Relaxed structures: Fm-3m PtSn2(111) on Fm-3m Cu(111)

4 cells of PtSn2(111) on 13 of Cu(111), with [01-1] along [3-41]; the film is strained by −0.3% and −0.3% in the plane and +0.6% along its normal. The learned potential PET-MAD placed the film on the substrate, for up to three pairs of terminations. DFT then relaxed up to 6 Å on each side of the interface, with the rest of the substrate held and the rest of the film rigid, and the same atoms of each slab alone.

The interface (78 Cu, 16 Pt and 32 Sn atoms), relaxed in r2SCAN+rVV10:
126
Lattice="-2.5239 8.7432 0 -6.3098 -6.5574 0 0 0 38.4" pbc="T T F"
Cu -6.309 -3.648 6.501
Cu -3.785 -3.648 6.501
Cu -7.571 -1.462 6.501
Cu -5.047 -1.462 6.501
Cu -2.523 -1.462 6.501
Cu -6.309 0.724 6.501
Cu -3.785 0.724 6.501
Cu -1.261 0.724 6.501
Cu -7.571 2.909 6.501
Cu -5.047 2.909 6.501
Cu -2.523 2.909 6.501
Cu -3.785 5.095 6.501
Cu -2.523 7.281 6.501
Cu -6.31 -5.106 8.529
Cu -5.048 -2.92 8.529
Cu -6.31 -0.734 8.529
Cu -3.786 -0.734 8.529
Cu -1.262 -0.734 8.529
Cu -7.572 1.452 8.529
Cu -5.048 1.452 8.529
Cu -2.524 1.452 8.529
Cu -6.31 3.638 8.529
Cu -3.786 3.638 8.529
Cu -1.262 3.638 8.529
Cu -5.048 5.823 8.529
Cu -2.524 5.823 8.529
Cu -5.043 -4.369 10.561
Cu -6.305 -2.184 10.561
Cu -3.781 -2.184 10.561
Cu -7.567 0.002 10.561
Cu -5.043 0.002 10.561
Cu -2.519 0.002 10.561
Cu -8.829 2.188 10.561
Cu -6.305 2.188 10.561
Cu -3.781 2.188 10.561
Cu -1.257 2.188 10.561
Cu -5.043 4.374 10.561
Cu -2.519 4.374 10.561
Cu -3.781 6.559 10.561
Cu -6.311 -3.64 12.612
Cu -3.788 -3.633 12.619
Cu -2.526 -1.454 12.621
Cu -7.576 -1.445 12.609
Cu -5.057 -1.45 12.605
Cu -6.314 0.736 12.63
Cu -3.79 0.731 12.608
Cu -1.273 0.735 12.611
Cu -7.571 2.924 12.607
Cu -5.048 2.919 12.605
Cu -2.527 2.931 12.605
Cu -3.794 5.11 12.623
Cu -2.528 7.299 12.601
Cu -6.338 -5.107 14.646
Cu -3.814 -0.726 14.647
Cu -2.551 1.516 14.638
Cu -6.295 3.663 14.641
Cu -1.242 3.67 14.642
Cu -2.546 5.875 14.642
Cu -5.059 -2.87 14.667
Cu -6.325 -0.719 14.672
Cu -1.251 -0.712 14.662
Cu -7.594 1.499 14.665
Cu -5.038 1.48 14.667
Cu -3.813 3.657 14.67
Cu -5.063 5.854 14.694
Cu -2.558 0.06 16.549
Cu -5.043 -4.4 16.56
Cu -2.481 4.428 16.573
Cu -7.582 0.015 16.658
Cu -5.028 0.03 16.695
Cu -6.307 2.222 16.665
Cu -1.252 2.217 16.674
Cu -3.78 -2.174 16.791
Cu -5.039 4.411 16.781
Cu -3.809 6.591 16.77
Cu -6.301 -6.534 16.895
Cu -6.31 -2.152 16.851
Cu -3.777 2.211 16.857
Sn -5.119 -3.557 18.88
Sn -1.928 -0.381 18.886
Sn -6.388 0.75 18.854
Sn -3.27 3.996 18.886
Pt -7.05 -1.798 19.821
Pt -3.859 1.427 19.816
Pt -8.259 2.596 19.807
Pt -5.119 5.833 19.812
Sn -4.504 -1.093 20.685
Sn -1.339 2.192 20.671
Sn -5.751 3.273 20.679
Sn -2.594 6.575 20.681
Sn -3.846 1.471 22.549
Sn -8.261 2.574 22.546
Sn -5.106 5.845 22.546
Sn -7.008 -1.803 22.551
Pt -4.477 -1.087 23.492
Pt -1.324 2.196 23.488
Pt -5.736 3.29 23.492
Pt -2.586 6.572 23.494
Sn -5.111 -3.639 24.422
Sn -1.956 -0.361 24.422
Sn -6.373 0.732 24.422
Sn -3.218 4.011 24.422
Sn -4.479 -1.089 26.28
Sn -1.324 2.19 26.28
Sn -5.741 3.282 26.28
Sn -2.586 6.561 26.28
Pt -5.11 -3.639 27.225
Pt -1.955 -0.36 27.225
Pt -6.372 0.733 27.225
Pt -3.217 4.012 27.225
Sn -7.003 -1.819 28.149
Sn -3.849 1.46 28.149
Sn -8.265 2.553 28.149
Sn -5.11 5.831 28.149
Sn -5.105 -3.642 30.071
Sn -1.95 -0.363 30.071
Sn -6.367 0.73 30.071
Sn -3.212 4.009 30.071
Pt -6.997 -1.822 30.859
Pt -3.842 1.456 30.859
Pt -8.259 2.549 30.859
Pt -5.104 5.828 30.859
Sn -4.473 -1.098 31.969
Sn -1.318 2.181 31.969
Sn -5.734 3.274 31.969
Sn -2.58 6.553 31.969

The strained slab of Fm-3m PtSn2(111) alone (16 Pt and 32 Sn atoms), relaxed in r2SCAN+rVV10:
48
Lattice="-2.5239 8.7432 0 -6.3098 -6.5574 0 0 0 26.88" pbc="T T F"
Sn -5.138 -3.676 6.88
Sn -1.983 -0.398 6.88
Sn -6.4 0.695 6.88
Sn -3.245 3.974 6.88
Pt -7.022 -1.82 7.962
Pt -3.867 1.458 7.962
Pt -8.284 2.551 7.962
Pt -5.129 5.83 7.962
Sn -4.498 -1.092 8.714
Sn -1.344 2.187 8.714
Sn -5.761 3.28 8.714
Sn -2.606 6.558 8.714
Sn -7.018 -1.804 10.655
Sn -3.863 1.475 10.655
Sn -8.28 2.568 10.655
Sn -5.125 5.846 10.655
Pt -4.495 -1.078 11.561
Pt -1.34 2.201 11.561
Pt -5.757 3.293 11.561
Pt -2.602 6.572 11.561
Sn -5.127 -3.633 12.508
Sn -1.972 -0.354 12.508
Sn -6.389 0.739 12.508
Sn -3.234 4.017 12.508
Sn -4.495 -1.083 14.365
Sn -1.34 2.196 14.365
Sn -5.757 3.289 14.365
Sn -2.602 6.568 14.365
Pt -5.126 -3.632 15.31
Pt -1.971 -0.354 15.31
Pt -6.388 0.739 15.31
Pt -3.233 4.018 15.31
Sn -7.019 -1.813 16.235
Sn -3.864 1.466 16.235
Sn -8.281 2.559 16.235
Sn -5.126 5.838 16.235
Sn -5.121 -3.635 18.156
Sn -1.966 -0.357 18.156
Sn -6.383 0.736 18.156
Sn -3.228 4.015 18.156
Pt -7.013 -1.816 18.944
Pt -3.858 1.463 18.944
Pt -8.275 2.556 18.944
Pt -5.12 5.834 18.944
Sn -4.488 -1.091 20.055
Sn -1.334 2.188 20.055
Sn -5.75 3.28 20.055
Sn -2.595 6.559 20.055
